Relaxed crystal structures

Mg2P2O7 (C2/m), relaxed in r2SCAN+rVV10:
{"group": "C2/m", "cell": {"a": 6.441, "b": 8.259, "c": 4.495, "beta": 103.52}, "sites": [["Mg", "4g", 0, 0.3117, 0], ["P", "4i", 0.2207, 0, 0.4069], ["O", "2c", 0, 0, 0.5], ["O", "4i", 0.3816, 0, 0.714], ["O", "8j", 0.2276, 0.153, 0.2204]]}

NaPO3 (P21), relaxed in r2SCAN+rVV10:
{"group": "P2_1", "cell": {"a": 5.741, "b": 4.356, "c": 6.629, "beta": 130.88}, "sites": [["Na", "2a", 0.2609, 0.185, 0.5263], ["P", "2a", 0.1853, 0.2066, 0.0231], ["O", "2a", 0.0906, 0.562, -0.0037], ["O", "2a", 0.4787, 1.1599, 0.3018], ["O", "2a", 0.1455, 1.1193, 0.7866]]}

LiPO3 (Ama2), relaxed in r2SCAN+rVV10:
{"group": "Ama2", "cell": {"a": 4.971, "b": 6.306, "c": 8.761}, "sites": [["Li", "4a", 0, 0, 0.358], ["P", "4b", 0.25, 0.1313, 0.0505], ["O", "4a", 0, 0, -0.0161], ["O", "4b", 0.25, 0.1246, 0.2202], ["O", "4b", 0.25, 0.3398, 0.9717]]}

LiPO3 (Cc), relaxed in r2SCAN+rVV10:
{"group": "Cc", "cell": {"a": 8.887, "b": 6.216, "c": 4.899, "beta": 94.03}, "sites": [["Li", "4a", 0.358, 0.0131, 0.04], ["P", "4a", 0.0539, 0.1331, 0.2572], ["O", "4a", 0.9913, 0.0409, 0.9655], ["O", "4a", 0.2218, 0.1307, 0.2805], ["O", "4a", 0.9727, 0.3385, 0.2943]]}

BeP2O6 (C2), relaxed in r2SCAN+rVV10:
{"group": "C2", "cell": {"a": 6.565, "b": 7.908, "c": 4.88, "beta": 98.89}, "sites": [["Be", "2a", 0, 0.398, 0], ["P", "4c", 0.1259, 0.0888, 0.7819], ["O", "2a", 0, 0.0028, 0], ["O", "2b", 0, 0.0212, 0.5], ["O", "4c", 0.1125, 0.2763, 0.8005], ["O", "4c", 0.3338, 0.0125, 0.8098]]}

BeP2O6 (P1), relaxed in r2SCAN+rVV10:
{"group": "P1", "cell": {"a": 5.032, "b": 5.085, "c": 4.809, "alpha": 82.68, "beta": 95.9, "gamma": 79.74}, "sites": [["Be", "1a", 0.398, 0.398, 0.047], ["P", "1a", 0.2409, 0.9661, 0.8066], ["P", "1a", 0.961, 0.184, 0.2384], ["O", "1a", 0.9876, 0.0108, 0.9847], ["O", "1a", 0.0948, 0.9572, 0.5012], ["O", "1a", 0.3752, 0.2044, 0.8044], ["O", "1a", 0.1283, 0.3978, 0.206], ["O", "1a", 0.4138, 0.6958, 0.9085], ["O", "1a", 0.6684, 0.2676, 0.2661]]}

AlPO4 (Cc), relaxed in r2SCAN+rVV10:
{"group": "Cc", "cell": {"a": 4.951, "b": 8.778, "c": 8.318, "beta": 89.98}, "sites": [["Al", "4a", 0.037, 0.3361, 0.067], ["P", "4a", 0.037, 0.6639, 0.9411], ["O", "4a", 0.9215, 0.511, -0.0038], ["O", "4a", 0.7764, 0.2047, 0.0486], ["O", "4a", 0.3166, 0.2849, 0.9531], ["O", "4a", 0.1341, 0.3459, 0.2672]]}

Be2P2O7 (C2/m), relaxed in r2SCAN+rVV10:
{"group": "C2/m", "cell": {"a": 7.249, "b": 6.598, "c": 6.832, "beta": 122.33}, "sites": [["Be", "4g", 0, 0.1807, 0], ["P", "4i", 0.4416, 0, 0.2444], ["O", "2d", 0.5, 0, 0.5], ["O", "4i", 0.1895, 0, 0.0901], ["O", "8j", 0.5308, 0.1932, 0.2107]]}

Be2P2O7 (C2), relaxed in r2SCAN+rVV10:
{"group": "C2", "cell": {"a": 12.492, "b": 4.608, "c": 4.855, "beta": 113.79}, "sites": [["Be", "4c", 0.2451, 0, 0.1631], ["P", "4c", 0.1258, 0.5169, 0.1968], ["O", "2a", 0, 0.3923, 0], ["O", "4c", 0.2111, 0.3493, 0.0896], ["O", "4c", 0.1506, 0.4459, 0.518], ["O", "4c", 0.1292, 0.8325, 0.1234]]}

GaPO4 (C2221), relaxed in r2SCAN+rVV10:
{"group": "C222_1", "cell": {"a": 6.885, "b": 6.839, "c": 6.745}, "sites": [["Ga", "4b", 0, 0.1767, 0.25], ["P", "4a", 0.3278, 0, 0], ["O", "8c", 0.2046, 0.0187, 0.1889], ["O", "8c", 0.4556, 0.1821, 0.9744]]}
